Relaxed crystal structures

Y36Mo5SeO72 (P-1), relaxed in r2SCAN:
{"group": "P-1", "cell": {"a": 11.662, "b": 11.663, "c": 13.478, "alpha": 79.38, "beta": 65.26, "gamma": 66.83}, "sites": [["Y", "2i", 0.0036, 0.6884, 0.0816], ["Y", "2i", 0.031, 0.6436, 0.8194], ["Y", "2i", 0.0747, 0.9313, 0.692], ["Y", "2i", 0.0929, 0.2362, 0.6415], ["Y", "2i", 0.1343, 0.5235, 0.5148], ["Y", "2i", 0.1657, 0.4775, 0.251], ["Y", "2i", 0.1698, 0.8569, 0.4152], ["Y", "2i", 0.1993, 0.8077, 0.1526], ["Y", "2i", 0.2415, 0.0969, 0.0247], ["Y", "2i", 0.2619, 0.4022, 0.9741], ["Y", "2i", 0.3013, 0.6888, 0.8496], ["Y", "2i", 0.3295, 0.6437, 0.5857], ["Y", "2i", 0.3369, 0.0228, 0.7487], ["Y", "2i", 0.3655, 0.9772, 0.4854], ["Y", "2i", 0.4086, 0.2648, 0.3577], ["Y", "2i", 0.4247, 0.5702, 0.3069], ["Y", "2i", 0.4675, 0.857, 0.1802], ["Y", "2i", 0.4975, 0.8073, 0.918], ["Mo", "1a", 0, 0, 0], ["Mo", "2i", 0.1666, 0.1673, 0.3331], ["Mo", "2i", 0.3342, 0.3334, 0.6664], ["Se", "1e", 0.5, 0.5, 0], ["O", "2i", 0.0106, 0.5769, 0.4101], ["O", "2i", 0.0264, 0.1, 0.4205], ["O", "2i", 0.0404, 0.0087, 0.1228], ["O", "2i", 0.0422, 0.3374, 0.3467], ["O", "2i", 0.047, 0.8696, 0.325], ["O", "2i", 0.0811, 0.4837, 0.1297], ["O", "2i", 0.0878, 0.6811, 0.2039], ["O", "2i", 0.1203, 0.2961, 0.0077], ["O", "2i", 0.1254, 0.8285, 0.9874], ["O", "2i", 0.1274, 0.1579, 0.2099], ["O", "2i", 0.1406, 0.0666, 0.9125], ["O", "2i", 0.1566, 0.5882, 0.9225], ["O", "2i", 0.1757, 0.7442, 0.7443], ["O", "2i", 0.1933, 0.2671, 0.7548], ["O", "2i", 0.2082, 0.1756, 0.4557], ["O", "2i", 0.2089, 0.504, 0.6808], ["O", "2i", 0.2138, 0.0373, 0.6583], ["O", "2i", 0.2442, 0.6524, 0.4635], ["O", "2i", 0.2561, 0.8481, 0.5366], ["O", "2i", 0.2863, 0.4636, 0.3428], ["O", "2i", 0.2917, 0.997, 0.3193], ["O", "2i", 0.2929, 0.3249, 0.5439], ["O", "2i", 0.3068, 0.2369, 0.2452], ["O", "2i", 0.3221, 0.7575, 0.2569], ["O", "2i", 0.343, 0.9082, 0.0758], ["O", "2i", 0.368, 0.4345, 0.0848], ["O", "2i", 0.3771, 0.3428, 0.7891], ["O", "2i", 0.3789, 0.6615, 0.0134], ["O", "2i", 0.3803, 0.2026, 0.9926], ["O", "2i", 0.4094, 0.8189, 0.7972], ["O", "2i", 0.4234, 0.014, 0.8697], ["O", "2i", 0.4521, 0.628, 0.6772], ["O", "2i", 0.4577, 0.1627, 0.6534], ["O", "2i", 0.4615, 0.4892, 0.8835], ["O", "2i", 0.4742, 0.4001, 0.5788], ["O", "2i", 0.4901, 0.9222, 0.5895]]}

Y6SeO12 (R-3), relaxed in r2SCAN:
{"group": "R-3", "cell": {"a": 9.664, "c": 9.292}, "sites": [["Y", "18f", 0.0451, 0.2555, 0.6455], ["Se", "3a", 0, 0, 0], ["O", "18f", 0.0337, 0.2267, 0.4033], ["O", "18f", 0.0436, 0.1772, 0.8925]]}

Y35BiMo6O72 (P1), relaxed in r2SCAN:
{"group": "P1", "cell": {"a": 11.679, "b": 13.512, "c": 11.692, "alpha": 114.86, "beta": 66.98, "gamma": 100.49}, "sites": [["Bi", "1a", 0.6921, 0.1557, 0.2985], ["Y", "1a", 0.9768, 0.5142, 0.3652], ["Y", "1a", 0.9337, 0.3086, 0.0727], ["Y", "1a", 0.7372, 0.3612, 0.5957], ["Y", "1a", 0.0259, 0.2524, 0.3364], ["Y", "1a", 0.6433, 0.4183, 0.3312], ["Y", "1a", 0.1913, 0.1514, 0.7996], ["Y", "1a", 0.4768, 0.5147, 0.866], ["Y", "1a", 0.4301, 0.3095, 0.5761], ["Y", "1a", 0.2364, 0.3584, 0.0923], ["Y", "1a", 0.5224, 0.2511, 0.8355], ["Y", "1a", 0.144, 0.4157, 0.8303], ["Y", "1a", 0.5237, 0.4859, 0.1338], ["Y", "1a", 0.8096, 0.8471, 0.1974], ["Y", "1a", 0.764, 0.6417, 0.9069], ["Y", "1a", 0.5682, 0.6935, 0.4268], ["Y", "1a", 0.8562, 0.5854, 0.1699], ["Y", "1a", 0.4769, 0.7484, 0.1638], ["Y", "1a", 0.024, 0.4865, 0.634], ["Y", "1a", 0.3103, 0.8483, 0.6984], ["Y", "1a", 0.2644, 0.641, 0.4075], ["Y", "1a", 0.0688, 0.6919, 0.9257], ["Y", "1a", 0.356, 0.5857, 0.6706], ["Y", "1a", 0.9778, 0.7483, 0.6626], ["Y", "1a", 0.3557, 0.819, 0.968], ["Y", "1a", 0.6435, 0.1815, 0.0285], ["Y", "1a", 0.5967, 0.9737, 0.7388], ["Y", "1a", 0.4004, 0.0245, 0.2589], ["Y", "1a", 0.6869, 0.9183, 0.0027], ["Y", "1a", 0.312, 0.0816, 0.9969], ["Y", "1a", 0.8572, 0.8197, 0.4665], ["Y", "1a", 0.1434, 0.1803, 0.5325], ["Y", "1a", 0.0963, 0.975, 0.2413], ["Y", "1a", 0.9027, 0.0244, 0.7578], ["Y", "1a", 0.1904, 0.9177, 0.5039], ["Y", "1a", 0.8094, 0.0817, 0.4969], ["Mo", "1a", 0.0018, -0.0006, -0.0015], ["Mo", "1a", 0.4983, -0.0009, 0.5019], ["Mo", "1a", 0.8342, 0.3332, 0.8326], ["Mo", "1a", 0.3345, 0.3334, 0.3335], ["Mo", "1a", 0.667, 0.6674, 0.6668], ["Mo", "1a", 0.1666, 0.6667, 0.1669], ["O", "1a", 0.6301, 0.3299, 0.4559], ["O", "1a", 0.0376, 0.3414, 0.2132], ["O", "1a", 0.848, 0.463, 0.2547], ["O", "1a", 0.822, 0.2061, 0.4111], ["O", "1a", 0.9234, 0.4111, 0.49], ["O", "1a", 0.7465, 0.2552, 0.1763], ["O", "1a", 0.1641, 0.3478, 0.4574], ["O", "1a", 0.5055, 0.3201, 0.2099], ["O", "1a", 0.4789, 0.122, 0.4752], ["O", "1a", 0.1746, 0.5435, 0.2074], ["O", "1a", 0.9002, 0.4209, 0.9736], ["O", "1a", 0.7676, 0.2459, 0.6919], ["O", "1a", 0.1305, 0.3254, 0.9528], ["O", "1a", 0.5378, 0.342, 0.7135], ["O", "1a", 0.348, 0.4638, 0.7561], ["O", "1a", 0.3185, 0.2028, 0.9112], ["O", "1a", 0.4225, 0.4104, 0.9897], ["O", "1a", 0.244, 0.2567, 0.6773], ["O", "1a", 0.6629, 0.3464, 0.9565], ["O", "1a", 0.0041, 0.3194, 0.7092], ["O", "1a", 0.9928, 0.1231, 0.9599], ["O", "1a", 0.6749, 0.5448, 0.7094], ["O", "1a", 0.4004, 0.4212, 0.4742], ["O", "1a", 0.2673, 0.2455, 0.193], ["O", "1a", 0.4628, 0.6585, 0.2864], ["O", "1a", 0.8699, 0.6747, 0.0465], ["O", "1a", 0.6805, 0.7967, 0.0882], ["O", "1a", 0.6521, 0.5371, 0.2439], ["O", "1a", 0.7557, 0.7437, 0.3231], ["O", "1a", 0.5778, 0.5894, 0.01], ["O", "1a", 0.9956, 0.68, 0.2908], ["O", "1a", 0.3369, 0.6524, 0.0428], ["O", "1a", 0.3259, 0.4554, 0.2914], ["O", "1a", 0.0087, 0.8772, 0.0417], ["O", "1a", 0.7333, 0.755, 0.8075], ["O", "1a", 0.6, 0.58, 0.5259], ["O", "1a", 0.9628, 0.6586, 0.7861], ["O", "1a", 0.3698, 0.6736, 0.5464], ["O", "1a", 0.1807, 0.7953, 0.5887], ["O", "1a", 0.152, 0.5364, 0.7443], ["O", "1a", 0.2555, 0.7433, 0.824], ["O", "1a", 0.0779, 0.589, 0.5092], ["O", "1a", 0.4964, 0.6807, 0.7905], ["O", "1a", 0.8369, 0.6511, 0.5429], ["O", "1a", 0.8252, 0.4558, 0.7914], ["O", "1a", 0.5055, 0.8762, 0.5485], ["O", "1a", 0.2329, 0.7536, 0.3074], ["O", "1a", 0.0996, 0.5793, 0.026], ["O", "1a", 0.2947, 0.9916, 0.1206], ["O", "1a", 0.705, 0.008, 0.878], ["O", "1a", 0.5148, 0.1301, 0.9213], ["O", "1a", 0.4837, 0.8694, 0.0787], ["O", "1a", 0.5826, 0.0779, 0.1493], ["O", "1a", 0.4109, 0.9227, 0.845], ["O", "1a", 0.8285, 0.0087, 0.1199], ["O", "1a", 0.171, 0.985, 0.8783], ["O", "1a", 0.1579, 0.7894, 0.1268], ["O", "1a", 0.8427, 0.2109, 0.874], ["O", "1a", 0.5667, 0.087, 0.6422], ["O", "1a", 0.4317, 0.9119, 0.3608], ["O", "1a", 0.7966, 0.9921, 0.6186], ["O", "1a", 0.2027, 0.0078, 0.3807], ["O", "1a", 0.0141, 0.1307, 0.4235], ["O", "1a", 0.9853, 0.8693, 0.5766], ["O", "1a", 0.0893, 0.0773, 0.6568], ["O", "1a", 0.9096, 0.9235, 0.3429], ["O", "1a", 0.3244, 0.0069, 0.6287], ["O", "1a", 0.6654, 0.9791, 0.3803], ["O", "1a", 0.6604, 0.7896, 0.6257], ["O", "1a", 0.3426, 0.2108, 0.3751], ["O", "1a", 0.0644, 0.0879, 0.1423], ["O", "1a", 0.9369, 0.9128, 0.8566]]}

Y36CrMo5O72 (P-1), relaxed in r2SCAN:
{"group": "P-1", "cell": {"a": 11.661, "b": 11.661, "c": 13.476, "alpha": 65.25, "beta": 79.38, "gamma": 66.82}, "sites": [["Y", "2i", 0.023, 0.3345, 0.7494], ["Y", "2i", 0.0234, 0.6344, 0.5145], ["Y", "2i", 0.0698, 0.9255, 0.3069], ["Y", "2i", 0.0974, 0.2379, 0.025], ["Y", "2i", 0.1434, 0.5316, 0.8196], ["Y", "2i", 0.1437, 0.8296, 0.5855], ["Y", "2i", 0.1877, 0.8023, 0.8496], ["Y", "2i", 0.1889, 0.503, 0.0818], ["Y", "2i", 0.2353, 0.0918, 0.6419], ["Y", "2i", 0.2639, 0.4074, 0.3583], ["Y", "2i", 0.3066, 0.9967, 0.9188], ["Y", "2i", 0.3083, 0.6994, 0.152], ["Y", "2i", 0.3567, 0.6698, 0.4151], ["Y", "2i", 0.3574, 0.9674, 0.1806], ["Y", "2i", 0.4028, 0.2582, 0.9753], ["Y", "2i", 0.4311, 0.5746, 0.6922], ["Y", "2i", 0.4771, 0.8654, 0.4855], ["Y", "2i", 0.4775, 0.1631, 0.2512], ["Cr", "1a", 0, 0, 0], ["Mo", "1e", 0.5, 0.5, 0], ["Mo", "2i", 0.1666, 0.1661, 0.3333], ["Mo", "2i", 0.3327, 0.3334, 0.6669], ["O", "2i", 0.004, 0.709, 0.6809], ["O", "2i", 0.0093, 0.0378, 0.1188], ["O", "2i", 0.0156, 0.4205, 0.8701], ["O", "2i", 0.0364, 0.2133, 0.6582], ["O", "2i", 0.0645, 0.1352, 0.9147], ["O", "2i", 0.0769, 0.5106, 0.4101], ["O", "2i", 0.0884, 0.6568, 0.9231], ["O", "2i", 0.1, 0.0259, 0.4211], ["O", "2i", 0.1286, 0.9525, 0.6763], ["O", "2i", 0.1522, 0.7442, 0.4634], ["O", "2i", 0.1577, 0.1239, 0.2106], ["O", "2i", 0.1626, 0.4579, 0.6531], ["O", "2i", 0.1637, 0.8787, 0.0145], ["O", "2i", 0.1749, 0.2073, 0.4561], ["O", "2i", 0.1808, 0.5888, 0.2033], ["O", "2i", 0.2032, 0.3792, 0.9924], ["O", "2i", 0.2332, 0.307, 0.2455], ["O", "2i", 0.2441, 0.6764, 0.7447], ["O", "2i", 0.2568, 0.8228, 0.2563], ["O", "2i", 0.2643, 0.193, 0.7546], ["O", "2i", 0.297, 0.1192, 0.0079], ["O", "2i", 0.3182, 0.9101, 0.7972], ["O", "2i", 0.3244, 0.2921, 0.5441], ["O", "2i", 0.3287, 0.625, 0.987], ["O", "2i", 0.3375, 0.0423, 0.3464], ["O", "2i", 0.3417, 0.3733, 0.7901], ["O", "2i", 0.3479, 0.756, 0.5367], ["O", "2i", 0.3697, 0.547, 0.3249], ["O", "2i", 0.4, 0.4738, 0.5795], ["O", "2i", 0.4092, 0.8429, 0.0764], ["O", "2i", 0.4223, 0.99, 0.5896], ["O", "2i", 0.4332, 0.3593, 0.0874], ["O", "2i", 0.4629, 0.2862, 0.3415], ["O", "2i", 0.4868, 0.0762, 0.1301], ["O", "2i", 0.4915, 0.4595, 0.8772], ["O", "2i", 0.4966, 0.7913, 0.3196]]}

LaY35Mo6O72 (P1), relaxed in r2SCAN:
{"group": "P1", "cell": {"a": 11.692, "b": 13.515, "c": 11.711, "alpha": 114.76, "beta": 66.78, "gamma": 100.59}, "sites": [["La", "1a", 0.6918, 0.1496, 0.3004], ["Y", "1a", 0.9767, 0.5144, 0.3658], ["Y", "1a", 0.9315, 0.31, 0.0745], ["Y", "1a", 0.7372, 0.3624, 0.597], ["Y", "1a", 0.0258, 0.2533, 0.3387], ["Y", "1a", 0.644, 0.4172, 0.3301], ["Y", "1a", 0.1902, 0.153, 0.801], ["Y", "1a", 0.4761, 0.5149, 0.8671], ["Y", "1a", 0.4316, 0.311, 0.5773], ["Y", "1a", 0.2351, 0.3582, 0.0928], ["Y", "1a", 0.5229, 0.2519, 0.8368], ["Y", "1a", 0.1437, 0.4158, 0.8304], ["Y", "1a", 0.5233, 0.4856, 0.1343], ["Y", "1a", 0.81, 0.848, 0.197], ["Y", "1a", 0.7641, 0.6414, 0.9071], ["Y", "1a", 0.5686, 0.6927, 0.4251], ["Y", "1a", 0.8563, 0.5859, 0.17], ["Y", "1a", 0.4764, 0.7481, 0.1637], ["Y", "1a", 0.0242, 0.4866, 0.6343], ["Y", "1a", 0.3105, 0.8475, 0.6983], ["Y", "1a", 0.2644, 0.6415, 0.4079], ["Y", "1a", 0.0689, 0.6916, 0.9251], ["Y", "1a", 0.3564, 0.5855, 0.6702], ["Y", "1a", 0.9773, 0.7484, 0.6627], ["Y", "1a", 0.3556, 0.8186, 0.9671], ["Y", "1a", 0.6438, 0.1816, 0.0288], ["Y", "1a", 0.5976, 0.9745, 0.7402], ["Y", "1a", 0.3999, 0.0237, 0.2564], ["Y", "1a", 0.6871, 0.9154, -0.0004], ["Y", "1a", 0.3119, 0.0822, 0.9963], ["Y", "1a", 0.8568, 0.8194, 0.4668], ["Y", "1a", 0.145, 0.1808, 0.5319], ["Y", "1a", 0.0966, 0.9747, 0.2409], ["Y", "1a", 0.9033, 0.0241, 0.7578], ["Y", "1a", 0.1899, 0.9177, 0.5033], ["Y", "1a", 0.8125, 0.0824, 0.499], ["Mo", "1a", 0.0025, -0.0017, -0.0024], ["Mo", "1a", 0.4982, 0, 0.5026], ["Mo", "1a", 0.8341, 0.3329, 0.8331], ["Mo", "1a", 0.3342, 0.3335, 0.3333], ["Mo", "1a", 0.6666, 0.667, 0.666], ["Mo", "1a", 0.1665, 0.6667, 0.167], ["O", "1a", 0.6309, 0.3336, 0.459], ["O", "1a", 0.0358, 0.341, 0.2142], ["O", "1a", 0.8487, 0.4651, 0.256], ["O", "1a", 0.8223, 0.208, 0.4199], ["O", "1a", 0.9239, 0.4123, 0.4908], ["O", "1a", 0.7421, 0.2612, 0.1727], ["O", "1a", 0.163, 0.3472, 0.4584], ["O", "1a", 0.5027, 0.32, 0.2089], ["O", "1a", 0.4845, 0.1236, 0.4692], ["O", "1a", 0.174, 0.5435, 0.2073], ["O", "1a", 0.8999, 0.4214, 0.974], ["O", "1a", 0.7653, 0.246, 0.6955], ["O", "1a", 0.13, 0.3256, 0.953], ["O", "1a", 0.5371, 0.3424, 0.7151], ["O", "1a", 0.3481, 0.4645, 0.7568], ["O", "1a", 0.3181, 0.2031, 0.911], ["O", "1a", 0.422, 0.4103, 0.9909], ["O", "1a", 0.2444, 0.2572, 0.6773], ["O", "1a", 0.6628, 0.3469, 0.9581], ["O", "1a", 0.0042, 0.3195, 0.7093], ["O", "1a", 0.9911, 0.1229, 0.9617], ["O", "1a", 0.6741, 0.5458, 0.7102], ["O", "1a", 0.3997, 0.4209, 0.4741], ["O", "1a", 0.2651, 0.2459, 0.1937], ["O", "1a", 0.463, 0.6585, 0.2864], ["O", "1a", 0.87, 0.6754, 0.0467], ["O", "1a", 0.6798, 0.7961, 0.0888], ["O", "1a", 0.6519, 0.5374, 0.2439], ["O", "1a", 0.7559, 0.7442, 0.3233], ["O", "1a", 0.5773, 0.5892, 0.0101], ["O", "1a", 0.9962, 0.6811, 0.2908], ["O", "1a", 0.337, 0.6522, 0.0426], ["O", "1a", 0.3245, 0.4561, 0.2928], ["O", "1a", 0.0119, 0.8766, 0.0403], ["O", "1a", 0.7348, 0.7545, 0.8066], ["O", "1a", 0.5998, 0.5811, 0.5265], ["O", "1a", 0.9633, 0.6588, 0.7862], ["O", "1a", 0.3702, 0.6743, 0.5466], ["O", "1a", 0.1816, 0.7965, 0.589], ["O", "1a", 0.1524, 0.5365, 0.7441], ["O", "1a", 0.2559, 0.7433, 0.823], ["O", "1a", 0.0776, 0.5901, 0.5097], ["O", "1a", 0.4962, 0.6814, 0.7907], ["O", "1a", 0.8368, 0.6521, 0.5424], ["O", "1a", 0.8256, 0.4558, 0.7909], ["O", "1a", 0.5069, 0.8767, 0.5437], ["O", "1a", 0.234, 0.7535, 0.307], ["O", "1a", 0.0997, 0.5797, 0.0263], ["O", "1a", 0.2949, 0.9916, 0.1192], ["O", "1a", 0.7049, 0.0081, 0.8782], ["O", "1a", 0.5143, 0.13, 0.9214], ["O", "1a", 0.4833, 0.8685, 0.0773], ["O", "1a", 0.5849, 0.0759, 0.1496], ["O", "1a", 0.4109, 0.9228, 0.8436], ["O", "1a", 0.8287, 0.0015, 0.1161], ["O", "1a", 0.1719, 0.9856, 0.877], ["O", "1a", 0.1591, 0.7896, 0.1266], ["O", "1a", 0.8436, 0.2103, 0.8722], ["O", "1a", 0.5656, 0.0871, 0.6423], ["O", "1a", 0.4344, 0.9134, 0.3598], ["O", "1a", 0.7973, 0.9916, 0.6195], ["O", "1a", 0.2033, 0.0073, 0.38], ["O", "1a", 0.0166, 0.1299, 0.4226], ["O", "1a", 0.9859, 0.8691, 0.5757], ["O", "1a", 0.0903, 0.0771, 0.6567], ["O", "1a", 0.9099, 0.9234, 0.3428], ["O", "1a", 0.3271, 0.0103, 0.6267], ["O", "1a", 0.6694, 0.9854, 0.3796], ["O", "1a", 0.6598, 0.7906, 0.6267], ["O", "1a", 0.3422, 0.2101, 0.3732], ["O", "1a", 0.0616, 0.0877, 0.1428], ["O", "1a", 0.939, 0.9126, 0.8546]]}

Y35ScMo6O72 (P1), relaxed in r2SCAN:
{"group": "P1", "cell": {"a": 11.653, "b": 13.505, "c": 11.661, "alpha": 115.01, "beta": 66.94, "gamma": 100.64}, "sites": [["Sc", "1a", 0.6959, 0.1658, 0.2936], ["Y", "1a", 0.9766, 0.5136, 0.3652], ["Y", "1a", 0.9325, 0.3081, 0.0716], ["Y", "1a", 0.7338, 0.3546, 0.5876], ["Y", "1a", 0.0205, 0.2493, 0.334], ["Y", "1a", 0.6421, 0.4172, 0.3309], ["Y", "1a", 0.1904, 0.1509, 0.8003], ["Y", "1a", 0.4773, 0.514, 0.8639], ["Y", "1a", 0.4302, 0.306, 0.5709], ["Y", "1a", 0.2363, 0.3587, 0.0921], ["Y", "1a", 0.5221, 0.2511, 0.8359], ["Y", "1a", 0.1448, 0.4148, 0.8288], ["Y", "1a", 0.5233, 0.487, 0.1337], ["Y", "1a", 0.8108, 0.8443, 0.1998], ["Y", "1a", 0.7646, 0.642, 0.9076], ["Y", "1a", 0.5678, 0.6938, 0.4281], ["Y", "1a", 0.8563, 0.584, 0.1699], ["Y", "1a", 0.4778, 0.7498, 0.1636], ["Y", "1a", 0.0225, 0.4851, 0.6341], ["Y", "1a", 0.3094, 0.8486, 0.6996], ["Y", "1a", 0.264, 0.6416, 0.4074], ["Y", "1a", 0.0699, 0.6917, 0.9256], ["Y", "1a", 0.3566, 0.5852, 0.67], ["Y", "1a", 0.9772, 0.7485, 0.6637], ["Y", "1a", 0.3576, 0.8204, 0.9691], ["Y", "1a", 0.6428, 0.1812, 0.0329], ["Y", "1a", 0.5958, 0.9744, 0.7403], ["Y", "1a", 0.4049, 0.0275, 0.2626], ["Y", "1a", 0.6919, 0.9221, 0.0083], ["Y", "1a", 0.3089, 0.0816, 0.9977], ["Y", "1a", 0.8569, 0.8194, 0.4687], ["Y", "1a", 0.1415, 0.1807, 0.5328], ["Y", "1a", 0.0984, 0.9754, 0.2414], ["Y", "1a", 0.9009, 0.0259, 0.7602], ["Y", "1a", 0.1902, 0.9189, 0.504], ["Y", "1a", 0.8069, 0.0802, 0.4946], ["Mo", "1a", -0.0026, 0.0015, 0.0027], ["Mo", "1a", 0.5016, 0.0001, 0.4986], ["Mo", "1a", 0.8329, 0.3339, 0.8324], ["Mo", "1a", 0.3327, 0.3337, 0.3335], ["Mo", "1a", 0.6671, 0.6671, 0.6679], ["Mo", "1a", 0.1669, 0.667, 0.1667], ["O", "1a", 0.6294, 0.3189, 0.445], ["O", "1a", 0.0373, 0.3412, 0.2125], ["O", "1a", 0.8473, 0.4628, 0.2556], ["O", "1a", 0.8119, 0.1968, 0.4001], ["O", "1a", 0.9209, 0.4076, 0.4887], ["O", "1a", 0.7468, 0.2555, 0.1778], ["O", "1a", 0.1626, 0.3472, 0.4564], ["O", "1a", 0.5049, 0.3191, 0.2091], ["O", "1a", 0.4977, 0.1209, 0.4574], ["O", "1a", 0.1753, 0.5442, 0.2077], ["O", "1a", 0.9007, 0.4204, 0.9733], ["O", "1a", 0.7685, 0.246, 0.6885], ["O", "1a", 0.1308, 0.3255, 0.9522], ["O", "1a", 0.5367, 0.3402, 0.7109], ["O", "1a", 0.3486, 0.4626, 0.7538], ["O", "1a", 0.3187, 0.2032, 0.9113], ["O", "1a", 0.4226, 0.4109, 0.9887], ["O", "1a", 0.2447, 0.2549, 0.6753], ["O", "1a", 0.6624, 0.3473, 0.956], ["O", "1a", 0.004, 0.3196, 0.7088], ["O", "1a", 0.9919, 0.1233, 0.958], ["O", "1a", 0.6756, 0.542, 0.705], ["O", "1a", 0.4009, 0.4213, 0.4735], ["O", "1a", 0.2675, 0.2458, 0.1923], ["O", "1a", 0.463, 0.6597, 0.2864], ["O", "1a", 0.8706, 0.6732, 0.0464], ["O", "1a", 0.683, 0.7977, 0.0893], ["O", "1a", 0.6517, 0.5366, 0.2436], ["O", "1a", 0.7565, 0.7423, 0.3238], ["O", "1a", 0.5777, 0.5903, 0.0095], ["O", "1a", 0.9961, 0.6802, 0.2907], ["O", "1a", 0.3381, 0.6539, 0.0428], ["O", "1a", 0.3259, 0.4561, 0.2916], ["O", "1a", 0.0051, 0.8779, 0.0418], ["O", "1a", 0.7326, 0.7542, 0.8086], ["O", "1a", 0.5988, 0.5792, 0.526], ["O", "1a", 0.9632, 0.6586, 0.7863], ["O", "1a", 0.3689, 0.674, 0.5468], ["O", "1a", 0.1804, 0.7964, 0.589], ["O", "1a", 0.1518, 0.5361, 0.7436], ["O", "1a", 0.2563, 0.744, 0.8245], ["O", "1a", 0.0772, 0.5883, 0.5097], ["O", "1a", 0.4964, 0.6801, 0.7918], ["O", "1a", 0.8378, 0.6524, 0.5427], ["O", "1a", 0.8248, 0.4566, 0.7936], ["O", "1a", 0.505, 0.8771, 0.5481], ["O", "1a", 0.2327, 0.7548, 0.3078], ["O", "1a", 0.1008, 0.5788, 0.0252], ["O", "1a", 0.298, 0.9935, 0.1218], ["O", "1a", 0.7015, 0.0085, 0.8835], ["O", "1a", 0.5147, 0.1308, 0.923], ["O", "1a", 0.4878, 0.8732, 0.0793], ["O", "1a", 0.5947, 0.0828, 0.1671], ["O", "1a", 0.4098, 0.9233, 0.8456], ["O", "1a", 0.8301, 0.0238, 0.1304], ["O", "1a", 0.169, 0.9871, 0.8768], ["O", "1a", 0.158, 0.7897, 0.1255], ["O", "1a", 0.8395, 0.211, 0.8754], ["O", "1a", 0.568, 0.0882, 0.6408], ["O", "1a", 0.4301, 0.9123, 0.3607], ["O", "1a", 0.7952, 0.9926, 0.6201], ["O", "1a", 0.2039, 0.0094, 0.3812], ["O", "1a", 0.0112, 0.1312, 0.4234], ["O", "1a", 0.9845, 0.8704, 0.5797], ["O", "1a", 0.0875, 0.0776, 0.6572], ["O", "1a", 0.912, 0.9224, 0.3436], ["O", "1a", 0.3284, 0.0127, 0.6247], ["O", "1a", 0.6673, 0.9725, 0.3783], ["O", "1a", 0.659, 0.789, 0.6262], ["O", "1a", 0.3419, 0.2116, 0.3765], ["O", "1a", 0.0701, 0.0873, 0.1405], ["O", "1a", 0.9289, 0.9129, 0.8632]]}
